Relaxed structures from a DFT study of these cases:
- W on Ga's site with added H near the interface of amorphous SiO2 on amorphous InGaZnO4
- W on Ga's site near the interface of amorphous SiO2 on amorphous InGaZnO4

They can include metastable forms and reference structures, such as a clean host or a free molecule. Learned potentials proposed many of the starting structures, and made any amorphous part.

A periodic cell (Ga19In20O150Si35WZn20, charge +3), relaxed in r2SCAN:
245
Lattice="11 0 0 0 11 0 0 0 26.3236" pbc="T T T"
O 6.871 4.531 0.009
Si 9.326 10.072 0.145
O 4.716 10.249 0.126
O 7.632 9.922 0.203
O 6.719 1.867 0.408
Zn 8.839 2.129 0.537
Zn 0.416 5.795 0.53
O 1.54 7.454 0.499
O 9.754 0.524 0.59
O 4.647 3.716 0.591
Ga 6.286 0.123 0.716
O 2.147 2.459 0.728
O 2.055 10.36 0.809
In 5.364 5.78 0.885
O 9.505 6.027 0.986
O 6.501 7.522 1.181
O 9.994 8.999 1.212
In 8.502 7.587 1.776
Ga 0.957 8.73 1.833
Zn 3.046 3.814 1.919
O 9.087 3.215 2.149
O 1.095 4.691 2.129
In 1.908 0.967 2.181
O 6.087 10.775 2.501
Zn 4.653 9.34 2.611
O 4.306 5.387 2.687
Ga 10.741 3.563 2.797
O 2.784 8.425 2.801
O 0.121 7.453 3.106
O 0.768 10.213 3.142
O 6.059 2.814 3.196
Zn 7.895 2.342 3.321
O 3.532 10.912 3.303
O 0.506 2.003 3.375
O 3.192 2.531 3.452
Zn 0.987 5.857 3.727
Zn 3.724 6.98 3.747
O 8.145 8.459 3.669
Ga 5.549 4.477 3.768
Zn 7.423 10.231 3.847
O 6.999 5.631 3.9
In 5.058 1.172 3.993
Ga 2.303 9.783 4.111
O 8.592 0.768 4.208
O 5.165 8.235 4.277
O 10.437 4.505 4.455
In 10.673 0.52 4.615
In 9.972 8.111 4.659
Zn 6.831 7.366 4.882
O 2.43 6.156 4.995
Ga 2.592 2.156 5.158
In 8.445 4.842 5.17
O 6.235 10.891 5.3
O 1.761 0.524 5.416
O 4.797 4.575 5.458
O 7.319 3.149 5.634
O 2.724 9 5.693
O 10.604 9.71 5.709
O 8.763 6.813 5.848
O 4.29 1.851 5.922
Zn 5.072 9.328 5.957
Zn 10.93 3.492 6.121
In 7.899 1.202 6.321
O 10.106 1.772 6.29
O 1.888 3.499 6.303
Ga 3.192 4.915 6.313
O 0.229 6.981 6.276
Ga 2.046 7.508 6.503
Ga 5.687 3.501 6.734
O 6.308 7.911 6.92
O 9.54 4.724 7.2
In 2.083 10.464 7.256
O 8.264 10.451 7.438
O 2.971 6.285 7.51
Zn 10.095 9.859 7.543
W 10.068 6.456 7.58
O 4.312 10.143 7.585
Ga 4.533 0.975 7.675
O 6.175 1.814 7.652
O 6.628 4.903 7.697
O 4.026 3.851 7.893
Ga 7.471 8.894 7.917
O 1.612 8.568 8.125
O 9.172 7.931 8.238
O 2.774 1.244 8.26
Zn 10.381 1.62 8.294
Zn 5.755 6.6 8.403
O 0.365 10.949 8.428
O 8.519 2.218 8.478
Ga 2.374 3.021 8.461
Ga 7.887 3.965 8.695
O 0.534 3.2 8.831
O 0.326 6.166 8.773
In 2.396 7.022 9.431
O 4.431 7.668 9.446
Ga 6.829 1.467 9.475
O 6.907 9.161 9.634
O 5.053 0.717 9.729
Zn 4.841 4.105 9.813
O 9 4.981 9.822
In 4.799 9.63 9.819
O 6.621 3.3 9.979
Zn 0.932 9.705 9.99
O 3.127 3.076 10.247
Ga 10.573 3.963 10.239
O 6.337 6.156 10.405
O 3.572 5.606 10.559
O 2.836 10.122 10.754
O 10.282 10.378 10.783
O 7.697 0.754 10.929
In 3.155 1.151 10.936
O 1.357 8.022 11.002
In 8.348 9.698 11.042
O 9.776 2.597 11.226
Ga 7.958 5.849 11.217
Ga 4.856 6.764 11.349
O 0.576 4.974 11.391
Zn 2.48 4.349 11.528
O 8.95 7.337 11.65
Ga 10.53 0.961 11.737
O 1.258 1.539 11.908
In 7.749 2.682 11.921
O 4.805 8.562 12.007
O 5.672 2.534 12.343
In 0.08 6.985 12.25
O 7.583 4.68 12.579
In 2.719 9.014 12.728
O 3.597 1.044 13.012
O 7.601 9.502 12.955
O 4.574 5.802 13.078
O 9.88 0.125 13.322
Zn 0.43 4.18 13.275
O 2.201 7.032 13.366
Si 5.074 1.55 13.525
O 2.388 4.386 13.459
Zn 8.493 7.876 13.595
O 10.401 8.469 13.606
Ga 5.745 9.229 13.566
O 5.918 0.16 13.655
O 10.292 5.667 13.702
O 1.316 10.274 13.777
Zn 7.862 0.221 13.949
In 5.906 4.239 13.921
Si 3.125 5.801 13.912
In 1.755 1.427 14.014
O 8.207 2.14 13.996
O 10.866 2.596 14.075
Si 10.745 9.954 14.096
O 6.549 7.721 14.369
O 4.036 9.259 14.498
O 5.053 2.541 14.769
Si 9.474 2.6 14.934
Si 9.744 5.568 15.226
O 8.603 6.731 15.388
O 9.141 4.093 15.459
O 3.429 5.776 15.493
O 6.38 5.283 15.553
Si 6.936 6.753 15.626
O 10.27 10.09 15.642
O 2.068 2.004 15.889
Si 4.011 9.714 16.091
O 9.697 1.608 16.182
O 0 5.794 16.182
O 5.344 10.607 16.262
O 7.841 10.852 16.389
O 2.696 10.555 16.476
Si 9.45 0.076 16.638
O 4.36 3.791 17.015
Si 3.563 5.174 17.014
O 6.591 7.448 17.029
Si 2.423 1.046 17.126
O 4.163 8.482 17.1
Si 6.458 0.229 17.235
O 6.26 1.825 17.363
O 2.061 4.978 17.597
Si 0.557 5.563 17.676
Si 4.92 2.587 17.914
Si 5.215 7.538 17.895
O 3.737 1.478 17.977
O 4.423 6.143 17.99
O 1.2 0.988 18.173
O 9.869 10.806 18.154
O 0.567 7.035 18.341
O 10.559 4.577 18.487
O 6.449 10.565 18.708
Si 10.871 0.749 19.038
O 10.015 2.102 19.281
O 5.714 8.119 19.325
O 5.332 3.153 19.38
O 2.6 8.125 19.661
Si 10.307 3.608 19.76
Si 1.152 7.405 19.788
Si 5.857 9.644 19.905
O 0.254 0.053 20.43
O 3.103 4.03 20.4
O 4.337 10.006 20.35
Si 4.685 3.896 20.646
O 1.327 6.041 20.628
O 0.158 8.42 20.555
O 0.635 3.517 20.662
O 9.098 4.173 20.707
O 5.229 5.413 20.866
Si 3.325 8.876 20.91
Si 1.76 4.564 21.089
O 6.734 9.796 21.25
Si 0.594 9.774 21.344
O 2.166 9.649 21.734
O 4.052 7.718 21.805
O 4.952 3.052 22.003
Si 4.996 6.436 22.094
Si 8.812 3.992 22.286
O 7.526 3.066 22.542
O 6.471 6.965 22.469
O 1.922 4.629 22.692
O 10.793 9.894 22.723
O 6.049 0.858 22.838
Si 6.721 10.388 22.778
O 8.897 8.061 22.915
Si 6.088 2.453 22.972
O 10.154 3.425 22.989
O 8.54 5.419 23.098
O 8.287 10.615 23.171
O 4.354 5.569 23.345
Si 7.845 6.902 23.265
Si 9.427 9.514 23.444
O 6.007 9.414 23.839
Si 2.913 5.019 23.884
O 5.758 2.88 24.515
Si 10.563 3.407 24.554
O 2.304 6.297 24.704
O 0.726 2.318 24.823
O 2.968 3.669 24.813
O 7.552 6.942 24.883
O 9.745 9.48 25.028
O 2.978 0.878 25.15
O 2.82 9.049 25.059
O 10.879 4.894 25.179
O 9.117 3.131 25.291
Si 2.237 2.334 25.421
In 8.691 5.235 25.593
In 6.111 8.443 25.592
Si 2.723 7.529 25.662
Si 3.126 10.424 25.895
Si 5.945 3.187 26.082
O 4.276 7.228 26.132

A periodic cell (Ga19In20O150Si35WZn20, charge +2, net moment 1 μB), relaxed in r2SCAN:
245
Lattice="11 0 0 0 11 0 0 0 26.3236" pbc="T T T"
Si 9.341 10.031 0.142
O 4.757 10.226 0.106
O 7.645 9.886 0.21
O 6.721 1.827 0.387
O 9.769 0.491 0.546
O 1.557 7.422 0.51
Zn 8.829 2.087 0.571
O 4.654 3.679 0.578
Zn 0.425 5.748 0.597
Ga 6.308 0.091 0.742
O 2.178 2.428 0.736
O 2.115 10.346 0.817
In 5.379 5.74 0.864
O 9.507 5.995 1
O 6.516 7.479 1.186
O 10.007 8.963 1.209
In 8.517 7.558 1.797
Zn 3.046 3.793 1.946
Ga 0.964 8.667 1.867
In 1.948 0.928 2.198
O 9.059 3.148 2.167
O 1.08 4.634 2.169
O 6.113 10.733 2.523
O 4.368 5.342 2.674
Zn 4.686 9.306 2.675
Ga 10.71 3.497 2.821
O 2.813 8.387 2.828
O 0.137 7.383 3.094
O 0.804 10.171 3.121
O 6.075 2.779 3.207
O 0.507 1.937 3.346
O 3.202 2.484 3.447
O 3.57 10.858 3.359
Zn 7.929 2.396 3.492
Zn 3.767 6.924 3.715
O 8.171 8.44 3.668
Ga 5.612 4.456 3.777
Zn 0.886 5.744 3.846
Zn 7.461 10.212 3.882
In 5.093 1.138 4.024
O 7.053 5.604 3.986
Ga 2.308 9.734 4.13
O 8.614 0.739 4.266
O 5.173 8.196 4.326
O 10.368 4.376 4.477
In 10.691 0.49 4.622
In 9.998 8.026 4.675
O 2.516 6.042 4.91
Zn 6.868 7.366 4.921
Ga 2.605 2.163 5.161
O 6.256 10.838 5.345
O 1.795 0.514 5.377
O 4.826 4.496 5.448
In 8.454 4.898 5.377
O 7.379 3.067 5.629
O 10.708 9.65 5.642
O 2.591 8.923 5.756
O 4.301 1.816 5.934
O 0.223 6.513 5.971
O 8.716 6.95 5.954
Zn 5.1 9.289 6.003
O 1.898 3.485 6.321
Zn 10.886 3.511 6.259
Ga 3.244 4.891 6.32
Ga 1.89 7.32 6.317
In 7.982 1.127 6.399
O 10.186 1.693 6.354
Ga 5.729 3.433 6.716
O 6.264 7.907 6.988
In 2.081 10.462 7.174
O 9.541 4.752 7.25
O 3.001 6.344 7.436
O 8.439 10.304 7.399
Zn 10.252 9.572 7.507
O 6.649 4.869 7.628
W 10.239 6.598 7.647
O 4.222 10.103 7.583
Ga 4.533 0.939 7.689
O 6.188 1.745 7.661
O 4.034 3.846 7.882
O 0.829 8.033 7.88
Ga 7.537 8.818 7.93
O 2.774 1.221 8.242
Zn 10.411 1.466 8.344
Ga 2.368 2.996 8.42
Zn 5.679 6.598 8.383
O 0.474 10.754 8.428
O 8.534 2.159 8.486
O 9.068 7.757 8.471
Ga 7.989 3.986 8.598
O 0.542 3.039 8.845
O 0.373 5.771 8.901
In 2.233 6.876 9.371
Ga 6.825 1.494 9.506
O 4.257 7.691 9.45
O 6.878 9.262 9.593
O 5.043 0.705 9.739
Zn 4.842 4.1 9.782
In 4.772 9.616 9.841
O 6.636 3.339 9.916
O 8.93 4.958 9.885
Ga 10.653 4.168 10.064
Zn 0.902 9.776 10.131
O 3.127 3.073 10.217
O 6.282 6.256 10.34
O 3.551 5.571 10.525
O 10.242 10.573 10.698
O 2.806 10.15 10.797
In 3.153 1.173 10.935
O 1.316 8.042 10.937
O 7.705 0.836 10.997
In 8.362 9.747 10.961
Ga 7.918 5.951 11.141
O 9.836 2.773 11.224
Ga 4.771 6.794 11.296
O 0.604 5.011 11.411
Zn 2.487 4.316 11.536
O 8.947 7.404 11.613
Ga 10.513 1.121 11.716
In 7.792 2.874 11.831
O 1.271 1.594 11.928
O 4.787 8.592 11.998
In 0.075 7 12.237
O 5.706 2.599 12.317
O 7.517 4.831 12.55
In 2.718 9.042 12.748
O 7.577 9.534 12.855
O 3.615 1.114 13.004
O 4.523 5.849 13.052
Zn 0.337 4.149 13.164
O 9.891 0.182 13.263
O 2.164 7.066 13.354
Si 5.099 1.619 13.498
O 2.347 4.401 13.46
Ga 5.749 9.286 13.542
O 5.921 0.213 13.639
Zn 7.87 0.343 13.606
Zn 8.484 7.93 13.553
O 10.392 8.529 13.553
O 10.283 5.691 13.694
O 1.315 10.321 13.773
O 8.215 2.228 13.911
In 5.891 4.315 13.884
Si 3.08 5.816 13.894
In 1.773 1.487 14.015
O 10.867 2.62 14.115
Si 10.735 10.012 14.06
O 6.574 7.812 14.374
O 4.04 9.308 14.491
O 5.069 2.608 14.744
Si 9.444 2.631 14.921
Si 9.733 5.593 15.214
O 8.605 6.771 15.38
O 9.111 4.125 15.451
O 6.351 5.359 15.523
O 3.4 5.801 15.476
Si 6.941 6.814 15.615
O 10.241 10.135 15.597
O 2.086 2.04 15.896
Si 4.01 9.752 16.086
O 9.61 1.628 16.167
O 10.979 5.801 16.188
O 5.335 10.645 16.273
O 2.691 10.584 16.483
O 7.831 10.805 16.504
Si 9.422 0.086 16.628
O 4.369 3.819 17
Si 3.557 5.194 16.992
O 6.588 7.486 17.03
Si 2.44 1.081 17.129
O 4.151 8.506 17.082
Si 6.45 0.246 17.262
O 6.276 1.851 17.353
O 2.058 4.98 17.585
Si 0.551 5.556 17.672
Si 4.94 2.617 17.896
Si 5.202 7.565 17.88
O 3.76 1.506 17.972
O 4.41 6.169 17.969
O 9.937 10.808 18.117
O 1.234 1.046 18.196
O 0.566 7.024 18.348
O 10.568 4.563 18.494
O 6.373 10.619 18.753
Si 10.899 0.75 19.03
O 10.018 2.086 19.293
O 5.684 8.142 19.318
O 5.352 3.184 19.361
O 2.595 8.112 19.684
Si 10.317 3.593 19.767
Si 1.148 7.387 19.797
Si 5.824 9.655 19.925
O 0.28 0.031 20.414
O 3.113 4.017 20.401
O 4.311 10 20.405
Si 4.698 3.894 20.64
O 1.325 6.021 20.631
O 0.147 8.399 20.561
O 0.648 3.496 20.664
O 9.116 4.156 20.725
O 5.227 5.414 20.867
Si 3.311 8.853 20.944
Si 1.769 4.547 21.093
Si 0.582 9.756 21.346
O 6.723 9.774 21.258
O 4.048 7.696 21.831
O 2.144 9.611 21.769
O 4.98 3.036 21.983
Si 4.998 6.418 22.111
Si 8.83 3.962 22.304
O 7.548 3.024 22.544
O 6.476 6.938 22.482
O 1.932 4.613 22.693
O 10.764 9.895 22.71
O 6.041 0.832 22.838
Si 6.708 10.359 22.79
O 8.896 8.031 22.905
Si 6.101 2.428 22.966
O 10.172 3.404 23.012
O 8.544 5.388 23.109
O 8.271 10.584 23.189
Si 7.851 6.871 23.278
O 4.364 5.538 23.352
Si 9.415 9.484 23.446
O 5.997 9.377 23.842
Si 2.917 5 23.893
O 5.762 2.862 24.501
Si 10.579 3.375 24.583
O 2.313 6.287 24.697
O 0.747 2.287 24.832
O 2.973 3.65 24.815
O 7.566 6.916 24.893
O 9.746 9.425 25.024
O 3.009 0.859 25.142
O 2.838 9.028 25.064
O 10.9 4.859 25.21
O 9.134 3.095 25.315
Si 2.259 2.307 25.433
In 8.709 5.201 25.611
In 6.122 8.424 25.611
Si 2.732 7.509 25.669
Si 3.162 10.406 25.895
Si 5.951 3.15 26.074
O 4.287 7.198 26.131
O 6.881 4.492 26.317

A periodic cell (Ga19In20O150Si35WZn20, charge +2, net moment 1 μB), relaxed in r2SCAN:
245
Lattice="11 0 0 0 11 0 0 0 26.3236" pbc="T T T"
O 6.892 4.52 0.057
Si 9.32 10.054 0.137
O 7.625 9.951 0.182
O 4.705 10.254 0.189
O 6.697 1.864 0.4
O 9.764 0.512 0.539
Zn 0.467 5.753 0.54
Zn 8.82 2.107 0.575
O 4.639 3.752 0.59
O 1.542 7.447 0.56
Ga 6.279 0.128 0.747
O 2.155 2.461 0.738
O 2.048 10.379 0.834
In 5.432 5.795 0.956
O 9.572 5.976 1.043
O 6.686 7.458 1.211
O 9.986 8.994 1.214
Zn 3.045 3.831 1.94
Ga 0.893 8.719 1.909
In 8.675 7.512 2.003
In 1.893 0.975 2.205
O 9.07 3.159 2.185
O 1.093 4.688 2.163
O 6.099 10.748 2.524
Zn 4.597 9.357 2.616
O 4.325 5.392 2.705
Ga 10.712 3.569 2.828
O 2.671 8.424 2.848
O 6.037 2.813 3.161
O 10.915 7.479 3.181
O 0.746 10.246 3.161
O 3.518 10.895 3.333
O 0.513 2.024 3.422
Zn 7.886 2.383 3.445
O 3.198 2.515 3.447
Zn 3.646 6.968 3.737
Ga 5.569 4.47 3.781
Zn 0.849 5.886 3.764
O 8.168 8.399 3.863
Zn 7.41 10.177 3.899
In 5.064 1.163 3.986
O 7.026 5.615 3.978
O 8.571 0.726 4.229
O 5.1 8.217 4.225
Ga 2.261 9.797 4.165
O 10.369 4.546 4.445
In 10.656 0.5 4.631
O 2.362 6.137 4.949
Zn 6.745 7.341 4.902
In 9.959 7.998 4.991
Ga 2.588 2.167 5.15
O 6.171 10.858 5.307
O 1.793 0.526 5.433
O 4.763 4.554 5.438
In 8.408 4.86 5.371
O 7.299 3.076 5.558
O 2.667 8.964 5.731
O 10.645 9.736 5.788
O 4.298 1.87 5.935
Zn 5.001 9.289 5.929
Zn 10.939 3.566 6.101
O 10.139 1.804 6.244
Ga 3.159 4.966 6.248
O 8.675 6.773 6.206
In 7.922 1.169 6.33
O 1.914 3.498 6.324
O 0.162 6.906 6.403
Ga 1.885 7.492 6.536
Ga 5.649 3.45 6.701
O 6.239 7.889 6.867
O 9.53 4.505 7.225
In 2.072 10.468 7.267
O 3.018 6.335 7.448
O 8.223 10.43 7.428
Ga 4.6 0.923 7.632
O 6.633 4.83 7.595
Zn 10.092 9.819 7.647
O 4.294 10.115 7.579
O 6.196 1.8 7.655
Ga 7.524 8.793 7.824
O 4.085 3.899 7.919
W 9.929 6.316 7.962
Zn 10.45 1.674 8.203
O 1.639 8.6 8.221
O 2.884 1.23 8.339
Zn 5.686 6.539 8.288
O 8.547 2.099 8.441
Ga 2.501 3.035 8.429
O 9.231 8.114 8.387
O 0.389 10.995 8.438
Ga 8.03 3.928 8.524
O 0.709 3.099 8.899
O 0.414 6.123 8.884
O 8.787 5.411 9.432
In 2.385 6.948 9.402
O 4.411 7.632 9.425
Ga 6.953 1.403 9.465
O 6.849 9.034 9.536
O 5.177 0.654 9.753
Zn 4.976 4.139 9.804
In 4.796 9.59 9.75
O 6.777 3.28 9.91
Zn 0.976 9.608 9.917
O 3.223 3.108 10.294
O 6.205 6.022 10.349
O 3.54 5.622 10.593
Ga 0.35 3.247 10.691
O 10.278 10.158 10.703
In 3.198 1.128 10.77
In 8.371 9.408 10.848
O 2.838 10.113 10.75
O 7.824 0.679 11.001
Ga 7.909 5.894 11.026
O 9.727 2.505 11.059
O 1.401 7.963 11.057
Ga 4.817 6.789 11.298
Ga 10.329 0.794 11.521
O 1.093 1.621 11.582
O 0.74 4.792 11.566
O 8.936 7.318 11.597
Zn 2.738 4.342 11.713
In 7.778 2.822 11.797
O 4.774 8.543 11.994
In 0.058 6.898 12.178
O 5.69 2.621 12.271
O 7.635 4.788 12.482
In 2.691 8.963 12.684
O 7.521 9.432 12.76
O 3.507 1.252 12.894
O 4.629 5.851 13.101
O 9.856 0.118 13.207
Zn 7.783 0.308 13.26
Si 5.034 1.625 13.423
O 2.224 7.024 13.439
O 5.821 0.189 13.465
O 10.382 8.455 13.513
Ga 5.722 9.246 13.519
Zn 0.634 4.309 13.573
O 2.553 4.392 13.632
Zn 8.472 7.907 13.569
O 10.322 5.688 13.719
O 1.27 10.304 13.664
O 8.205 2.152 13.824
In 1.674 1.413 13.902
In 5.977 4.266 13.872
O 10.876 2.624 13.985
Si 3.223 5.87 13.995
Si 10.698 9.946 14.001
O 6.595 7.829 14.44
O 4.029 9.29 14.474
O 5.095 2.567 14.704
Si 9.447 2.57 14.807
Si 9.718 5.543 15.218
O 9.095 4.061 15.351
O 8.624 6.737 15.407
O 6.403 5.325 15.504
O 10.216 10.075 15.538
O 3.51 5.914 15.574
Si 6.958 6.79 15.646
O 2.069 1.975 15.779
O 9.645 1.575 16.053
Si 4.036 9.738 16.07
O 10.986 5.666 16.186
O 5.351 10.659 16.23
O 2.702 10.549 16.467
Si 9.428 0.054 16.576
O 7.838 10.789 16.551
Si 2.44 1.068 17.049
O 4.42 3.852 16.998
Si 3.603 5.223 17.054
O 6.621 7.41 17.085
O 4.221 8.507 17.083
Si 6.446 0.249 17.26
O 6.286 1.857 17.354
O 2.09 4.967 17.589
Si 0.567 5.503 17.682
O 3.755 1.521 17.883
Si 4.944 2.618 17.884
Si 5.235 7.564 17.925
O 1.249 1.08 18.131
O 4.422 6.182 18.07
O 9.993 10.792 18.051
O 0.541 6.988 18.317
O 10.604 4.508 18.514
O 6.314 10.638 18.757
Si 10.938 0.73 18.982
O 10.046 2.046 19.293
O 5.302 3.149 19.377
O 5.712 8.16 19.352
O 2.553 8.087 19.665
Si 10.335 3.546 19.791
Si 1.101 7.37 19.775
Si 5.786 9.682 19.948
O 0.343 10.997 20.35
O 3.103 4.059 20.445
O 4.253 9.982 20.392
O 0.098 8.385 20.532
O 1.26 6.007 20.616
O 0.651 3.474 20.716
Si 4.685 3.879 20.664
O 9.105 4.102 20.709
O 5.269 5.379 20.892
Si 3.275 8.816 20.931
Si 1.746 4.563 21.131
Si 0.559 9.734 21.32
O 6.655 9.832 21.296
O 4.029 7.658 21.796
O 2.106 9.542 21.78
O 4.95 3.01 22.003
Si 5.004 6.407 22.111
Si 8.805 3.95 22.291
O 7.521 3.017 22.542
O 6.464 6.971 22.481
O 1.909 4.695 22.728
O 10.717 9.928 22.663
Si 6.668 10.371 22.846
O 6.002 0.843 22.947
O 8.887 8.044 22.898
Si 6.077 2.443 23.006
O 10.14 3.392 23.014
O 8.532 5.396 23.041
O 8.239 10.593 23.208
Si 7.853 6.869 23.254
O 4.367 5.542 23.36
Si 9.394 9.5 23.441
Si 2.929 5.01 23.925
O 5.983 9.37 23.899
O 5.762 2.939 24.525
Si 10.556 3.4 24.579
O 0.721 2.311 24.841
O 2.973 3.629 24.796
O 2.379 6.267 24.812
O 7.583 6.897 24.872
O 9.738 9.443 25.019
O 2.832 9.03 25.115
O 2.977 0.861 25.159
O 10.889 4.896 25.171
O 9.122 3.141 25.337
Si 2.235 2.314 25.436
In 8.709 5.242 25.667
In 6.21 8.418 25.668
Si 2.759 7.527 25.759
Si 3.126 10.42 25.936
Si 5.939 3.203 26.104
O 4.317 7.268 26.258

A periodic cell (Ga19In20O150Si35WZn20, charge +3), relaxed in HSE06:
245
Lattice="11 0 0 0 11 0 0 0 26.3236" pbc="T T T"
O 6.865 4.534 0.004
Si 9.317 10.058 0.117
O 4.718 10.269 0.078
O 7.624 9.918 0.199
O 6.712 1.868 0.408
O 9.753 0.513 0.519
Zn 8.85 2.12 0.48
Zn 0.402 5.81 0.524
O 1.55 7.462 0.501
O 4.651 3.722 0.579
Ga 6.272 0.12 0.695
O 2.153 2.446 0.716
O 2.082 10.367 0.809
In 5.356 5.776 0.873
O 9.49 6.043 0.975
O 6.52 7.494 1.131
O 9.986 9.006 1.198
In 8.496 7.608 1.743
Ga 0.971 8.733 1.836
Zn 3.046 3.802 1.913
O 9.104 3.189 2.107
O 1.082 4.687 2.125
In 1.915 0.964 2.173
O 6.066 10.776 2.481
Zn 4.634 9.357 2.646
O 4.324 5.388 2.684
Ga 10.738 3.551 2.784
O 2.78 8.435 2.817
O 0.129 7.458 3.102
O 0.769 10.219 3.124
O 6.052 2.809 3.229
Zn 7.888 2.337 3.258
O 3.52 10.92 3.328
O 0.5 1.989 3.353
O 3.177 2.52 3.445
O 8.138 8.464 3.635
Zn 0.976 5.851 3.726
Ga 5.539 4.473 3.787
Zn 3.717 6.979 3.752
Zn 7.419 10.246 3.823
O 6.988 5.613 3.927
In 5.05 1.171 3.997
Ga 2.281 9.794 4.122
O 8.581 0.788 4.192
O 5.16 8.233 4.286
O 10.411 4.484 4.442
In 10.655 0.531 4.596
In 9.958 8.112 4.621
Zn 6.835 7.367 4.862
O 2.427 6.149 4.999
Ga 2.576 2.136 5.149
In 8.443 4.841 5.175
O 6.237 10.9 5.284
O 1.732 0.511 5.415
O 4.778 4.556 5.473
O 7.314 3.172 5.671
O 2.694 9.001 5.698
O 10.549 9.72 5.655
O 8.773 6.816 5.812
O 4.263 1.819 5.905
Zn 5.089 9.333 5.964
Zn 10.919 3.486 6.114
In 7.884 1.22 6.305
O 10.086 1.768 6.281
O 1.873 3.486 6.273
Ga 3.167 4.896 6.319
O 0.227 7.015 6.261
Ga 2.046 7.504 6.509
Ga 5.69 3.521 6.756
O 6.323 7.926 6.932
O 9.54 4.759 7.193
In 2.075 10.46 7.257
O 8.246 10.479 7.424
O 2.926 6.261 7.519
W 10.067 6.484 7.548
Zn 10.076 9.885 7.49
O 6.147 1.823 7.649
O 4.307 10.146 7.58
Ga 4.514 0.976 7.654
O 6.61 4.904 7.738
O 3.993 3.83 7.894
Ga 7.473 8.923 7.921
O 1.639 8.57 8.137
O 2.761 1.231 8.24
O 9.159 7.939 8.204
Zn 10.363 1.617 8.288
Zn 5.79 6.625 8.432
O 0.347 10.931 8.414
O 8.496 2.224 8.476
Ga 2.361 2.993 8.486
Ga 7.872 3.96 8.721
O 0.527 3.189 8.839
O 0.288 6.199 8.756
In 2.412 7.025 9.434
Ga 6.799 1.476 9.471
O 4.435 7.674 9.455
O 6.908 9.189 9.634
O 5.035 0.708 9.73
Zn 4.817 4.082 9.803
In 4.788 9.632 9.808
O 8.995 4.931 9.859
O 6.598 3.296 9.988
Zn 0.925 9.684 9.995
O 3.112 3.045 10.262
Ga 10.57 3.932 10.263
O 6.366 6.192 10.426
O 3.594 5.602 10.553
O 2.846 10.114 10.782
O 10.276 10.374 10.795
O 7.682 0.766 10.91
In 3.177 1.136 10.983
O 1.363 7.994 11.005
In 8.332 9.744 11.04
O 9.79 2.555 11.24
Ga 7.971 5.826 11.236
O 0.579 4.948 11.399
Ga 4.872 6.759 11.359
Zn 2.487 4.36 11.523
O 8.976 7.291 11.677
Ga 10.555 0.937 11.77
O 1.283 1.493 11.945
In 7.764 2.657 11.93
O 4.808 8.546 12.025
In 0.082 6.964 12.249
O 5.697 2.506 12.355
O 7.582 4.644 12.578
In 2.735 8.992 12.744
O 7.611 9.498 12.942
O 3.621 1.05 13.044
O 4.601 5.791 13.082
O 9.907 0.095 13.346
Zn 0.474 4.171 13.313
O 2.235 7.024 13.368
Si 5.105 1.54 13.544
O 2.422 4.389 13.456
Zn 8.512 7.875 13.591
O 10.425 8.446 13.617
Ga 5.759 9.219 13.57
O 5.937 0.146 13.678
O 10.329 5.649 13.719
O 1.336 10.24 13.805
In 5.929 4.231 13.924
Si 3.155 5.795 13.916
Zn 7.877 0.199 13.992
In 1.772 1.38 14.038
O 8.249 2.116 13.992
O 10.901 2.574 14.087
Si 10.764 9.924 14.118
O 6.587 7.74 14.399
O 4.057 9.258 14.508
O 5.104 2.54 14.777
Si 9.507 2.578 14.935
Si 9.767 5.549 15.234
O 8.628 6.708 15.386
O 9.174 4.069 15.459
O 6.399 5.287 15.539
O 3.45 5.763 15.495
Si 6.969 6.745 15.635
O 10.274 10.06 15.659
O 2.081 1.946 15.907
Si 4.041 9.695 16.102
O 9.724 1.583 16.181
O 0.012 5.784 16.195
O 5.361 10.602 16.279
O 7.855 10.856 16.398
O 2.724 10.514 16.512
Si 9.466 0.059 16.649
O 4.357 3.775 17.025
Si 3.582 5.169 17.017
Si 2.441 1.005 17.15
O 6.64 7.416 17.05
O 4.216 8.452 17.088
Si 6.472 0.226 17.249
O 6.265 1.817 17.384
O 2.08 4.998 17.602
Si 0.571 5.561 17.685
Si 4.922 2.576 17.925
Si 5.257 7.516 17.898
O 3.749 1.462 17.992
O 4.457 6.127 17.987
O 1.224 0.939 18.199
O 9.881 10.792 18.162
O 0.561 7.03 18.35
O 10.582 4.565 18.487
O 6.471 10.554 18.714
Si 10.885 0.727 19.05
O 10.045 2.088 19.27
O 5.74 8.11 19.325
O 5.326 3.145 19.388
O 2.597 8.127 19.654
Si 10.318 3.595 19.753
Si 1.157 7.399 19.791
Si 5.872 9.633 19.902
O 4.349 9.99 20.337
O 0.241 0.037 20.449
O 3.102 4.003 20.433
O 1.348 6.033 20.618
O 0.169 8.406 20.569
O 0.633 3.518 20.669
Si 4.684 3.879 20.658
O 9.093 4.145 20.682
O 5.219 5.398 20.866
Si 3.33 8.871 20.897
Si 1.758 4.559 21.098
O 6.74 9.797 21.246
Si 0.604 9.76 21.354
O 2.18 9.65 21.724
O 4.05 7.71 21.79
O 4.969 3.036 22.006
Si 4.986 6.428 22.084
Si 8.813 3.983 22.262
O 7.538 3.049 22.534
O 6.458 6.955 22.459
O 1.903 4.644 22.7
O 10.815 9.863 22.739
Si 6.743 10.383 22.771
O 6.069 0.848 22.851
O 8.89 8.05 22.876
Si 6.106 2.442 22.972
O 10.158 3.435 22.97
O 8.534 5.414 23.045
O 8.311 10.606 23.143
Si 7.845 6.888 23.229
O 4.338 5.57 23.333
Si 9.43 9.489 23.424
O 6.043 9.406 23.833
Si 2.904 5.021 23.884
O 5.775 2.876 24.512
Si 10.557 3.437 24.534
O 2.31 6.295 24.718
O 0.712 2.348 24.825
O 2.962 3.668 24.804
O 7.563 6.925 24.846
O 9.713 9.43 25.012
O 2.948 0.877 25.125
O 2.815 9.05 25.054
O 10.858 4.919 25.163
O 9.11 3.163 25.263
Si 2.225 2.335 25.41
In 8.681 5.246 25.592
In 6.125 8.427 25.569
Si 2.727 7.535 25.662
Si 3.126 10.431 25.876
Si 5.949 3.189 26.076
O 4.279 7.233 26.128
